Relaxed crystal structures

CuCoO2 (R-3m), relaxed in PBEsol:
{"group": "R-3m", "cell": {"a": 2.82, "c": 16.807}, "sites": [["Cu", "3a", 0, 0, 0], ["Co", "3b", 0, 0, 0.5], ["O", "6c", 0, 0, 0.1092]]}

CuO (P6222), relaxed in r2SCAN:
{"group": "P6_222", "cell": {"a": 2.944, "c": 7.797}, "sites": [["Cu", "3d", 0.5, 0, 0.5], ["O", "3a", 0, 0, 0]]}

Cu5Co3O8 (R-3m), relaxed in r2SCAN:
{"group": "R-3m", "cell": {"a": 5.727, "c": 16.874}, "sites": [["Cu", "3a", 0, 0, 0], ["Cu", "9e", 0.5, 0, 0], ["Cu", "3b", 0, 0, 0.5], ["Co", "9d", 0.5, 0, 0.5], ["O", "6c", 0, 0, 0.109], ["O", "18h", 0.5058, 0.4942, 0.1082]]}

CuNiO2 (R-3m), relaxed in r2SCAN:
{"group": "R-3m", "cell": {"a": 2.914, "c": 16.832}, "sites": [["Cu", "3a", 0, 0, 0], ["Ni", "3b", 0, 0, 0.5], ["O", "6c", 0, 0, 0.1073]]}

Cu5Ni3O8 (R-3m), relaxed in r2SCAN:
{"group": "R-3m", "cell": {"a": 5.854, "c": 16.843}, "sites": [["Cu", "3a", 0, 0, 0], ["Cu", "9e", 0.5, 0, 0], ["Cu", "3b", 0, 0, 0.5], ["Ni", "9d", 0.5, 0, 0.5], ["O", "6c", 0, 0, 0.107], ["O", "18h", 0.503, 0.497, 0.1072]]}

CuNiO2 (C2/m), relaxed in r2SCAN:
{"group": "C2/m", "cell": {"a": 5.422, "b": 2.82, "c": 5.569, "beta": 116.42}, "sites": [["Cu", "2a", 0, 0, 0], ["Ni", "2c", 0, 0, 0.5], ["O", "4i", 0.5831, 0, 0.2709]]}
